Relaxed structures: amorphous SiO2/HfO2 with an oxide layer of 50% Ti and 50% W

Each slab has the added oxide between SiO2 below and HfO2 above. Learned potentials melted, quenched and relaxed it. DFT then relaxed only its middle, for up to 12 steps.

A slab (Hf24O116Si24Ti4W4), relaxed in r2SCAN:
172
Lattice="10.5 0 0 0 10.5 0 0 0 30" pbc="T T F"
O 7.79 6.24 5.364
O 4.939 6.402 5.416
O 10.41 6.859 5.354
O 6.233 4.165 5.589
O 9.533 4.225 5.694
O 2.525 7.428 5.739
O 0.733 9.463 5.726
O 2.498 0.951 5.904
Si 6.339 5.727 5.919
Si 9.263 5.832 5.947
O 10.414 1.648 6.011
O 7.831 2.153 5.986
O 5.089 1.95 6.148
Si 0.988 7.881 6.075
Si 1.001 0.464 6.352
Si 9.294 2.764 6.42
Si 6.422 2.822 6.457
Si 3.802 6.824 6.531
Si 3.625 1.691 6.816
O 2.949 3.075 7.302
O 6.349 5.993 7.526
O 4.55 7.909 7.496
O 3.467 5.588 7.564
O 9.305 6.053 7.571
O 0.857 7.606 7.677
O 1.061 4.887 7.914
O 0.977 0.293 7.958
O 3.947 0.714 8.049
O 9.174 3.035 8.044
O 6.599 3.22 8.044
O 7.126 8.416 8.001
Si 2.572 4.368 8.177
Si 5.906 7.375 8.231
Si 0.24 6.236 8.307
O 9.079 9.995 8.689
O 6.504 0.295 8.794
Si 7.905 3.385 9.021
Si 7.565 9.588 9.02
Si 4.98 0.578 9.25
Si 0.088 10.36 9.253
O 2.924 4.117 9.72
O 5.578 7.207 9.797
O 0.237 6.267 9.881
O 0.96 9.17 9.949
O 7.799 2.121 10.051
O 7.993 4.652 10.111
O 4.425 9.851 10.142
O 4.914 1.909 10.163
O 10.376 0.944 10.438
O 7.365 9.01 10.534
Si 6.336 7.864 11.071
Si 2.565 3.709 11.241
O 1.602 2.436 11.302
Si 0.601 6.03 11.431
Si 1.217 8.894 11.528
Si 8.123 5.348 11.625
Si 7.919 2.017 11.655
O 7.188 6.662 11.684
Si 4.195 9.74 11.736
Si 0.182 1.844 11.771
Si 4.967 2.109 11.77
O 1.667 4.897 11.841
O 9.348 2.805 11.923
O 1.365 7.346 11.903
O 9.64 5.756 12.036
O 2.632 9.509 12.05
O 3.916 3.321 12.071
O 5.225 8.5 12.118
O 6.463 2.492 12.231
O 10.37 9.433 12.209
O 8.133 0.566 12.333
O 4.594 0.658 12.441
O 7.624 4.571 12.979
O 0.357 1.319 13.302
Ti 8.997 9.805 13.309
O 7.632 8.612 13.571
O 0.049 8.008 14.267
Ti 7.53 5.003 14.735
Ti 6.403 8.141 14.808
O 6.324 6.339 14.939
O 4.539 8.711 14.881
O 1.343 5.493 14.977
O 9.075 5.927 15.039
O 1.974 10.204 14.961
O 9.242 10.455 15.029
Hf 0.599 1.256 15.284
W 0.135 6.785 15.486
O 2.12 2.439 15.74
W 3.056 9.121 15.836
O 7.431 3.655 15.964
O 10.18 2.963 16.101
O 2.041 7.736 16.238
O 7.204 8.805 16.236
Hf 1.57 4.139 16.539
Ti 8.856 9.559 16.742
O 9.864 8.11 16.756
O 10.261 0.475 17.175
Hf 8.589 2.646 17.185
O 0.13 5.637 17.151
O 3.587 10.06 17.231
O 7.335 0.869 17.323
O 3.177 5.155 17.377
O 4.793 7.094 18.521
O 1.297 3.817 18.626
O 8.9 4.009 18.662
O 8.529 9.509 18.734
O 5.299 1.543 18.826
O 1.869 1.355 18.903
O 5.17 4.458 18.946
O 5.584 9.632 18.931
W 3.804 5.685 18.999
O 1.752 9.363 19.035
W 6.891 0.485 19.101
O 8.769 1.474 19.098
Hf 0.034 5.389 19.096
Hf 0.151 0.325 19.233
Hf 3.537 0.271 19.227
O 1.901 6.277 19.286
O 10.249 7.128 20.113
O 7.072 7.157 20.343
Hf 1.804 2.87 20.366
Hf 5.283 3.08 20.394
Hf 1.777 7.996 20.423
Hf 5.366 8.136 20.363
Hf 8.647 8.315 20.434
O 6.939 1.73 20.537
Hf 8.741 3.008 20.481
O 3.586 1.828 20.627
O 0.094 1.804 20.664
O 3.432 4.388 20.692
O 3.687 6.995 20.664
O 3.602 9.548 20.824
O 7.097 9.753 20.841
O 7.049 4.162 20.923
O 10.46 4.337 20.875
O 10.434 9.566 20.869
O 1.772 3.194 22.514
O 5.27 3.192 22.514
O 8.771 3.193 22.515
O 1.769 8.443 22.515
O 5.271 8.443 22.517
O 8.771 8.443 22.517
O 1.772 0.468 22.71
O 5.274 0.468 22.709
O 8.771 0.467 22.714
O 1.775 5.719 22.707
O 5.271 5.718 22.71
O 8.772 5.716 22.713
Hf 0.023 4.604 22.998
Hf 3.522 4.604 22.999
Hf 7.02 4.605 22.999
Hf 0.022 9.854 23.001
Hf 3.522 9.855 22.999
Hf 7.021 9.854 23.003
Hf 1.773 1.941 24.097
Hf 5.272 1.939 24.097
Hf 8.772 1.939 24.099
Hf 1.773 7.188 24.097
Hf 5.271 7.189 24.099
Hf 8.773 7.189 24.099
O 0.022 0.791 24.524
O 3.523 0.792 24.523
O 7.021 0.792 24.528
O 0.022 3.231 24.468
O 3.522 3.232 24.47
O 7.018 3.231 24.469
O 0.025 6.039 24.523
O 3.523 6.041 24.526
O 7.02 6.042 24.523
O 0.022 8.479 24.472
O 3.518 8.482 24.469
O 7.021 8.481 24.475

A slab (Hf24O116Si24Ti4W4), relaxed in r2SCAN:
172
Lattice="10.5 0 0 0 10.5 0 0 0 30" pbc="T T F"
O 7.074 5.351 5.405
O 8.519 3.264 5.476
O 4.987 6.878 5.565
O 9.658 9.838 5.596
O 0.181 1.954 5.744
O 5.812 2.971 5.843
O 0.359 4.674 5.756
O 2.232 6.563 5.835
O 10.15 7.222 5.768
O 7.643 7.976 5.845
O 3.707 4.437 5.88
Si 7.146 3.866 6.073
Si 6.57 6.749 6.055
Si 9.993 3.36 6.167
Si 3.713 6.039 6.228
Si 0.732 6.16 6.336
Si 9.18 8.419 6.272
Si 0.029 0.477 6.396
O 3.584 1.677 6.488
Si 4.358 3.107 6.577
O 1.559 10.446 6.604
Si 2.772 0.63 7.446
O 6.54 6.491 7.644
O 7.267 3.893 7.698
O 9.779 0.637 7.84
O 9.819 3.483 7.779
O 3.912 6.239 7.832
O 9.44 8.628 7.891
O 0.684 6.24 7.966
O 3.672 9.899 8.048
O 4.418 3.445 8.147
O 2.139 1.494 8.675
Si 8.556 4.02 8.653
Si 5.299 6.483 8.655
Si 9.726 9.904 8.917
O 8.817 5.601 8.976
Si 10.327 6.048 9.32
O 5.259 7.985 9.264
Si 4.235 9.232 9.407
Si 4.692 3.795 9.712
O 5.494 5.233 9.692
O 0.605 10.091 9.747
O 8.529 10.165 9.948
Si 1.396 0.996 10.044
O 8.674 3.312 10.108
O 0.403 4.81 10.223
O 10.277 7.396 10.21
O 2.96 8.618 10.184
O 4.98 10.442 10.162
O 5.499 2.541 10.425
O 0.458 2.182 10.535
O 3.387 4.161 10.656
Si 10.13 3.503 10.856
O 2.403 0.681 11.241
Si 5.53 1.063 11.179
Si 8.436 10.294 11.562
O 6.926 0.44 11.742
Si 2.749 8.159 11.717
O 3.348 6.656 11.832
Si 10.221 7.762 11.797
Si 3.257 5.047 12.035
O 7 5.827 12.136
O 8.994 8.813 12.071
O 1.199 8.331 12.155
O 9.257 0.897 12.419
O 4.566 1.169 12.493
O 10.05 3.788 12.457
Si 3.186 0.323 12.609
O 3.545 9.228 12.646
O 7.43 3.155 12.655
O 10.088 6.405 12.653
O 1.878 4.817 12.842
O 4.578 4.552 12.91
W 6.442 4.574 13.128
Si 0.29 5.043 13.222
Ti 8.214 1.679 13.821
O 2.263 0.678 13.878
O 7.764 10.397 14.341
O 6.68 2.122 14.745
O 0.047 5.062 14.797
O 6.905 5.066 14.787
O 10.155 9.362 14.773
O 9.625 1.827 15.087
Hf 0.81 0.546 15.153
O 6.965 8.084 15.17
W 8.456 9.123 15.436
O 3.006 5.145 16.042
O 5.068 6.603 16.192
O 8.997 7.328 16.156
O 1.385 2.036 16.317
Hf 7.081 6.385 16.317
Ti 6.152 1.888 16.449
O 1.6 7.24 16.417
O 4.669 2.89 16.522
Hf 0.003 5.975 16.614
O 5.394 0.2 16.658
W 3.364 6.8 16.845
Hf 2.768 3.405 16.949
O 1.171 9.96 16.929
O 8.577 4.827 16.967
O 8.516 9.972 17.005
Hf 9.751 2.807 17.093
O 7.815 2.22 17.228
O 0.728 4.247 17.327
O 3.811 8.603 17.254
Ti 4.953 9.779 18.118
O 6.525 8.802 18.338
O 6.724 6.272 18.404
O 10.424 1.248 18.462
O 3.29 6.24 18.529
O 9.802 6.41 18.634
O 2.914 0.541 18.748
W 1.248 10.204 18.685
O 3.254 3.313 18.814
O 6.299 0.724 19.018
Hf 8.145 4.959 19.041
Hf 8.034 10.096 19.029
O 9.402 3.44 19.093
O 1.868 8.642 19.342
O 10.045 9.384 19.326
O 6.761 3.599 19.797
O 4.589 8.656 19.947
Hf 6.286 7.497 20.077
Hf 2.882 2.103 20.255
Hf 3.086 7.254 20.316
Hf 9.933 7.494 20.251
Ti 6.469 1.98 20.392
Hf 10.239 2.207 20.357
O 7.981 8.63 20.393
O 1.225 0.704 20.642
O 1.282 3.28 20.632
O 8.255 1.077 20.656
O 8.279 6.119 20.728
O 4.721 1.419 20.846
O 4.782 6.226 20.803
O 1.198 6.535 20.798
O 2.977 2.159 22.418
O 6.482 2.156 22.417
O 9.98 2.159 22.42
O 2.977 7.41 22.419
O 6.482 7.406 22.414
O 9.983 7.407 22.415
O 2.981 4.88 22.614
O 6.481 4.878 22.607
O 9.981 4.879 22.616
O 2.98 10.131 22.616
O 6.481 10.128 22.61
O 9.98 10.13 22.611
Hf 1.229 0.746 22.903
Hf 4.731 0.743 22.9
Hf 8.231 0.745 22.901
Hf 1.231 5.995 22.903
Hf 4.731 5.994 22.898
Hf 8.231 5.993 22.897
Hf 2.981 3.407 24.003
Hf 6.48 3.408 24
Hf 9.98 3.408 24.007
Hf 2.979 8.658 24.004
Hf 6.481 8.656 24
Hf 9.98 8.657 24
O 1.23 2.113 24.378
O 4.73 2.111 24.372
O 8.231 2.113 24.377
O 1.231 4.556 24.43
O 4.731 4.553 24.425
O 8.227 4.556 24.427
O 1.228 7.362 24.377
O 4.732 7.36 24.373
O 8.232 7.362 24.37
O 1.228 9.805 24.428
O 4.731 9.802 24.427
O 8.229 9.804 24.428

A slab (Hf24O116Si24Ti4W4), relaxed in r2SCAN:
172
Lattice="10.5 0 0 0 10.5 0 0 0 30" pbc="T T F"
O 1.726 0.815 5.383
O 8.563 4.352 5.436
O 8.873 7.211 5.516
O 9.904 9.843 5.504
O 4.494 1.259 5.582
O 7.326 1.817 5.707
O 9.898 2.016 5.741
O 2.766 3.223 5.764
Si 0.227 0.651 6.045
O 5.592 3.574 5.988
O 6.58 5.995 6.045
Si 2.967 1.622 6.075
Si 8.563 2.838 6.122
Si 8.208 5.837 6.092
Si 5.797 2.002 6.25
O 1.761 5.754 6.269
Si 9.53 8.482 6.332
Si 2.728 4.519 6.718
Si 5.654 4.928 6.853
O 0.451 7.987 6.886
O 4.114 5.325 6.979
Si 1.43 6.865 7.42
O 8.553 8.902 7.545
O 0.432 0.506 7.661
O 2.876 1.287 7.669
O 8.455 3.114 7.736
O 8.64 5.703 7.663
O 5.712 1.647 7.821
O 2.737 7.598 8.05
O 2.188 3.916 8.133
O 6.353 4.644 8.3
Si 7.969 4.474 8.51
Si 1.719 0.686 8.644
O 0.811 6.047 8.672
Si 8.082 9.222 9.042
O 6.681 10.021 8.963
O 2.458 9.896 9.227
Si 5.957 0.934 9.256
Si 1.696 4.869 9.378
Si 2.511 8.334 9.51
O 9.421 9.806 9.805
O 1.327 1.578 9.919
O 7.692 7.976 10.041
O 8.136 4.692 10.075
O 3.055 5.367 10.107
O 4.69 0.548 10.204
O 6.866 1.92 10.19
O 1.079 8.142 10.305
O 3.769 7.844 10.4
O 0.732 4.247 10.492
O 5.657 5.869 10.476
Si 4.148 6.316 10.835
Si 10.412 9.114 10.924
Si 6.995 5.215 11.13
Si 1.365 1.202 11.503
Si 7.943 7.839 11.659
Si 4.395 0.599 11.818
Si 6.746 2.306 11.771
O 0.586 10.316 11.761
O 9.493 8.236 11.921
O 2.872 1.041 12.029
O 6.636 3.909 11.999
Si 0.515 4.015 12.076
O 7.666 6.315 12.079
O 0.689 2.413 12.317
O 5.389 1.727 12.399
O 4.038 6.2 12.435
O 8.051 1.833 12.599
O 9.529 4.385 12.582
O 6.968 8.733 12.566
O 4.654 9.786 12.722
O 1.562 4.863 12.966
Si 5.817 9.103 13.643
Ti 8.688 3.182 13.666
Ti 3.064 5.476 13.758
O 5.144 7.886 14.493
O 3.873 4.159 14.592
O 6.513 10.123 14.728
O 10.064 2.865 14.846
O 7.403 3.687 14.776
O 2.867 6.51 15.309
O 1.53 8.76 15.683
O 7.59 8.275 16.005
O 0.419 0.998 16.248
O 2.143 3.082 16.197
Ti 4.567 7.385 16.189
O 0.368 5.012 16.327
W 0.39 3.235 16.447
O 6.983 1.322 16.522
Ti 3.766 4.384 16.465
O 5.121 5.707 16.464
W 6.77 10.016 16.629
W 1.606 10.262 16.638
Hf 7.077 3.408 16.699
O 5.187 9.212 16.727
O 3.176 0.619 16.817
O 7.924 5.452 16.8
Hf 1.444 6.802 16.845
O 5.013 3.059 17
O 9.946 7.381 16.954
O 9.014 2.955 17.335
W 8.188 7.115 17.312
O 3.273 7.685 17.614
O 2.64 5.246 17.679
O 8.183 9.683 17.924
O 6.435 7.335 18.099
O 1.119 9.695 18.231
Hf 4.286 1.561 18.335
O 0.688 3.011 18.363
O 5.907 0.218 18.539
O 7.046 3.459 18.833
O 1.122 6.948 18.88
O 3.592 3.275 19.204
O 8.596 6.94 19.252
Hf 9.089 2.949 19.388
O 3.368 0.102 19.47
O 10.123 1.042 19.562
Hf 3.202 6.99 19.564
O 4.832 5.663 19.818
Hf 8.619 10.224 19.814
Hf 1.732 3.613 19.941
O 10.112 4.612 20.067
Hf 6.468 6.974 20.056
O 4.742 8.221 20.145
Hf 5.635 3.781 20.221
Hf 1.339 10.368 20.15
O 5.175 1.784 20.311
Hf 10.355 6.796 20.299
O 10.052 8.931 20.374
Hf 5.204 10.186 20.362
O 7.931 1.605 20.588
O 7.169 8.944 20.642
O 1.924 1.772 20.73
O 7.189 5.171 20.747
O 2.232 5.427 20.672
O 2.196 8.554 20.695
O 0.873 3.468 22.285
O 6.123 3.468 22.291
O 0.871 6.97 22.286
O 6.121 6.971 22.291
O 0.871 10.468 22.286
O 6.12 10.469 22.292
O 3.402 3.469 22.485
O 8.65 3.47 22.488
O 3.4 6.969 22.485
O 8.648 6.972 22.489
O 3.399 10.47 22.485
O 8.648 10.47 22.489
Hf 2.288 1.72 22.769
Hf 7.537 1.72 22.777
Hf 2.289 5.218 22.77
Hf 7.539 5.22 22.775
Hf 2.287 8.719 22.77
Hf 7.535 8.721 22.778
Hf 4.874 3.468 23.875
Hf 10.126 3.469 23.873
Hf 4.872 6.968 23.875
Hf 10.124 6.97 23.872
Hf 4.871 10.469 23.876
Hf 10.124 10.469 23.873
O 0.919 1.72 24.241
O 6.168 1.719 24.248
O 0.92 5.217 24.24
O 6.168 5.219 24.245
O 0.919 8.72 24.243
O 3.727 1.72 24.298
O 8.979 1.72 24.301
O 3.728 5.219 24.299
O 8.98 5.222 24.3
O 3.726 8.719 24.297
O 6.167 8.719 24.25
O 8.979 8.721 24.302

A slab (Hf24O116Si24Ti4W4), relaxed in r2SCAN:
172
Lattice="10.5 0 0 0 10.5 0 0 0 30" pbc="T T F"
O 9.453 1.031 5.395
O 2.692 1.472 5.408
O 0.976 9.902 5.387
O 3.265 4.152 5.63
O 9.105 8.671 5.594
O 3.424 9.337 5.58
O 4.354 6.725 5.653
O 8.498 3.562 5.777
Si 9.963 10.041 5.907
O 0.69 3.065 6.026
Si 2.359 10.477 6.002
O 5.934 4.643 6.065
O 8.193 6.123 6.121
Si 9.647 2.476 6.19
Si 2.338 2.895 6.158
Si 4.397 5.188 6.268
Si 4.208 8.184 6.4
Si 7.524 4.675 6.505
Si 8.807 7.499 6.727
O 5.645 8.907 6.679
O 9.979 10.101 7.529
O 2.252 0.192 7.634
O 10.143 7.243 7.59
O 2.799 2.696 7.714
O 9.347 2.107 7.753
O 3.961 5.355 7.836
O 3.351 7.867 7.753
O 7.769 8.031 7.834
O 7.481 0.161 7.881
Si 6.704 9.219 7.864
O 7.533 4.379 8.091
Si 9.003 0.622 8.31
Si 2.952 1.328 8.579
Si 3.072 6.487 8.589
O 1.5 6.109 8.722
O 4.458 0.77 8.843
Si 0.017 6.556 8.996
O 9.699 5.208 9.239
O 5.942 9.116 9.273
Si 8.266 4.544 9.5
O 9.104 0.626 9.928
O 2.066 1.363 9.939
Si 5.064 10.266 9.977
O 8.455 3.114 10.141
O 3.634 6.813 10.076
O 10.466 7.434 10.36
O 7.458 5.505 10.542
O 3.937 9.445 10.783
O 5.966 0.705 10.88
Si 8.986 1.868 10.996
Si 3.614 7.932 11.252
Si 1.599 1.747 11.437
O 0.015 2.132 11.512
Si 0.575 7.66 11.843
O 2.11 8.062 11.83
O 2.575 2.942 11.887
Si 7.676 5.698 12.125
Si 6.227 1.558 12.223
O 7.868 1.744 12.17
O 5.272 2.899 12.176
O 4.633 7.484 12.419
O 1.805 0.51 12.513
O 8.787 4.505 12.579
O 8.427 7.052 12.553
O 10.226 8.839 12.566
O 3.828 5.042 12.705
Si 3.844 3.425 12.788
O 0.534 6.304 12.809
O 6.361 5.534 12.978
Si 4.877 6.13 13.288
Si 8.831 8.43 13.379
O 7.608 9.426 13.365
O 5.71 0.777 13.498
W 10.121 4.99 13.747
O 0.713 3.713 14.09
W 1.274 0.075 14.262
O 3.578 3.026 14.329
O 10.097 0.309 14.443
Ti 6.42 10.078 14.706
O 9.396 8.022 14.832
O 4.802 6.339 14.861
O 4.818 9.243 15.055
O 9.235 5.284 15.22
O 1.963 9.182 15.182
O 1.969 1.352 15.259
O 6.955 0.913 15.841
W 2.566 3.117 15.991
O 2.75 4.934 16.04
O 7.354 8.951 15.981
Ti 3.645 9.119 16.365
O 8.606 2.896 16.555
O 5.942 4.37 16.676
Hf 4.42 5.751 16.709
W 8.857 8.229 16.68
O 10.423 7.219 16.924
O 1.063 3.132 16.975
Hf 7.961 4.753 16.973
O 9.449 10.182 17.05
Ti 8.208 1.246 17.058
O 3.827 2.648 17.089
O 7.803 6.758 17.05
O 3.851 7.563 17.228
O 4.239 10.306 17.558
O 9.469 4.901 18.438
O 6.781 1.405 18.516
Hf 5.463 3.266 18.614
O 9.354 1.61 18.74
O 9.066 8.432 18.662
O 1.323 1.322 18.845
O 7.042 4.551 18.775
O 4.151 4.75 18.756
O 1.243 8.559 18.835
O 6.316 8.904 18.829
O 1.4 5.109 18.858
Hf 0.103 6.733 18.907
Hf 0.285 3.249 18.991
Hf 10.431 10.231 19.033
Ti 5.395 10.382 19.1
O 4.377 1.945 19.64
O 3.853 10.023 20.178
Hf 2.652 1.305 20.331
Hf 7.979 1.586 20.344
Hf 2.799 5.249 20.274
O 3.814 6.917 20.256
Hf 2.617 8.441 20.348
Hf 7.696 8.426 20.269
Hf 8.089 5.026 20.385
O 9.192 6.72 20.372
O 9.044 10.228 20.45
O 9.302 3.313 20.536
O 1.682 3.219 20.622
O 6.597 3.164 20.735
O 1.328 6.745 20.773
O 6.729 6.71 20.809
O 1.309 10.213 20.817
O 6.547 10.408 20.784
O 2.529 1.496 22.429
O 7.779 1.495 22.431
O 2.529 4.99 22.427
O 7.778 4.992 22.432
O 2.527 8.495 22.424
O 7.776 8.493 22.43
O 0.001 1.498 22.625
O 5.251 1.491 22.619
O 5.25 4.988 22.624
O 10.499 4.994 22.623
O -0.001 8.495 22.625
O 5.249 8.489 22.621
Hf 1.118 3.246 22.913
Hf 6.368 3.24 22.912
Hf 1.113 6.744 22.908
Hf 6.364 6.739 22.912
Hf 1.115 10.246 22.911
Hf 6.366 10.241 22.912
Hf 3.783 1.489 24.012
Hf 9.031 1.495 24.016
Hf 3.78 4.987 24.013
Hf 9.031 4.992 24.016
Hf 3.777 8.489 24.01
Hf 9.028 8.493 24.015
O 2.487 3.244 24.388
O 4.93 3.236 24.438
O 7.737 3.243 24.388
O 10.18 3.246 24.441
O 2.483 6.745 24.38
O 4.924 6.738 24.436
O 7.733 6.746 24.387
O 10.175 6.742 24.438
O 2.485 10.241 24.384
O 4.927 10.24 24.434
O 7.734 10.243 24.387
O 10.176 10.245 24.436

A slab (Hf24O116Si24Ti4W4), relaxed in r2SCAN:
172
Lattice="10.5 0 0 0 10.5 0 0 0 30" pbc="T T F"
O 9.097 1.572 5.267
O 8.231 4.339 5.355
O 7.171 6.848 5.357
O 8.261 9.441 5.413
O 0.413 10.182 5.656
Si 9.341 0.075 5.918
O 5.529 4.785 6.027
Si 7.1 5.345 6.037
Si 7.196 8.347 6.045
O 3.192 10.084 6.008
Si 8.939 3.014 6.059
O 5.653 8.899 6.063
O 5.599 0.946 6.241
O 2.897 3.779 6.48
O 10.487 3.394 6.57
Si 4.717 10.113 6.628
Si 1.708 10.411 6.64
O 1.726 1.472 7.079
O 7.702 2.66 7.083
Si 1.526 3.075 7.144
Si 4.393 4.19 7.086
Si 6.295 1.896 7.38
O 9.164 0.213 7.536
O 7.541 5.536 7.597
O 7.702 8.119 7.574
O 5.116 2.912 7.782
O 1.435 9.415 7.896
O 4.487 10.1 8.237
O 4.138 5.215 8.319
Si 7.386 6.855 8.541
O 6.744 0.899 8.571
O 1.603 3.578 8.677
Si 8.28 0.438 8.856
O 5.848 6.997 9.04
Si 1.44 9.877 9.496
Si 4.737 5.978 9.586
O 8.905 1.666 9.655
O 1.062 0.864 9.776
O 8.433 6.707 9.762
Si 4.264 10.249 9.796
O 8.054 9.756 10.003
O 4.135 1.34 10.085
O 2.914 9.474 10.13
Si 1.252 3.841 10.222
O 0.5 8.816 10.335
O 3.64 6.849 10.37
O 5.359 4.905 10.649
O 10.217 3.624 10.661
O 1.549 5.374 10.684
O 5.461 9.669 10.727
Si 9.266 2.382 11.014
Si 6.966 9.4 11.144
O 2.2 2.965 11.176
Si 3.417 1.967 11.364
Si 8.413 6.885 11.369
Si 2.62 6.276 11.489
O 7.884 2.963 11.691
O 7.154 7.882 11.665
Si 0.529 8.377 11.868
O 9.904 1.415 12.139
Si 4.853 4.429 12.127
O 8.261 5.506 12.142
O 9.709 7.494 12.07
O 4.517 2.855 12.157
O 3.006 0.699 12.324
O 1.844 7.482 12.252
O 3.569 5.374 12.505
O 7.245 10.251 12.586
Si 7.677 4.165 12.747
O 0.371 9.592 12.98
O 6.135 4.494 13.133
Si 10.307 0.556 13.413
Ti 2.738 0.534 14.05
O 8.493 3.72 14.106
O 4.972 10.079 14.133
O 1.048 1.225 14.247
W 6.655 10.34 14.332
O 9.036 0.657 14.487
O 3.631 1.899 14.726
O 6.674 1.422 15.218
O 2.473 6.385 15.246
O 2.425 9.573 15.367
Hf 8.473 2.388 15.466
O 7.118 9.029 15.505
O 4.772 4.282 15.644
Hf 3.362 2.711 16.449
O 7.299 3.748 16.644
O 6.49 6.43 16.725
O 2.13 4.188 16.831
W 2.248 6.051 16.883
O 9.734 2.558 17.042
W 5.843 4.713 16.967
W 2.063 9.689 17.107
O 2.686 0.956 17.211
O 0.421 6.25 17.178
Ti 6.599 8.282 17.22
O 0.292 9.715 17.203
O 2.558 7.937 17.417
O 5.183 9.375 17.511
O 4.853 3.006 17.749
O 4.141 5.802 17.678
O 8.175 8.606 18.194
O 8.492 0.82 18.676
Ti 9.846 2.397 18.794
Ti 9.527 9.774 18.816
O 6.152 4.735 19.019
Hf 10.373 6.158 19.099
O 6.008 7.727 19.145
O 2.568 9.739 19.124
O 0.338 0.904 19.201
O 5.919 0.935 19.213
O 2.117 6.07 19.244
O 0.141 4.148 19.251
O 2.588 2.671 19.445
O 0.121 8.138 19.383
Hf 4.691 9.668 19.468
Hf 4.543 6.185 19.617
Hf 4.607 2.562 19.697
O 8.45 2.845 20.146
O 8.514 6.15 20.069
O 3.801 7.911 20.393
O 3.891 0.812 20.537
Hf 7.423 0.948 20.468
Hf 1.865 4.291 20.546
O 3.909 4.482 20.492
Hf 1.884 0.952 20.562
Hf 7.356 4.499 20.637
Hf 1.803 8.001 20.582
Hf 7.423 7.951 20.571
O 8.623 9.656 20.565
O 6.11 2.761 21.126
O 6.114 9.596 21.057
O 0.876 2.632 21.239
O 0.762 6.182 21.154
O 6.121 6.199 21.171
O 1.033 9.716 21.236
O 2.069 0.933 22.78
O 7.321 0.941 22.787
O 2.071 4.437 22.782
O 7.321 4.431 22.787
O 2.071 7.935 22.785
O 7.32 7.935 22.786
O 4.793 0.937 22.976
O 10.042 0.935 22.976
O 4.793 4.434 22.98
O 10.043 4.437 22.978
O 4.794 7.935 22.981
O 10.042 7.936 22.98
Hf 0.658 2.686 23.262
Hf 5.911 2.686 23.272
Hf 0.659 6.187 23.268
Hf 5.908 6.184 23.27
Hf 0.658 9.686 23.266
Hf 5.908 9.687 23.267
Hf 3.321 0.934 24.366
Hf 8.574 0.935 24.37
Hf 3.321 4.433 24.368
Hf 8.574 4.434 24.371
Hf 3.322 7.934 24.369
Hf 8.573 7.935 24.37
O 2.027 2.686 24.735
O 7.278 2.688 24.75
O 2.027 6.186 24.743
O 7.278 6.187 24.743
O 2.028 9.689 24.741
O 7.278 9.689 24.741
O 4.469 2.683 24.794
O 9.722 2.684 24.791
O 4.469 6.184 24.794
O 9.72 6.185 24.794
O 4.468 9.685 24.791
O 9.72 9.686 24.794
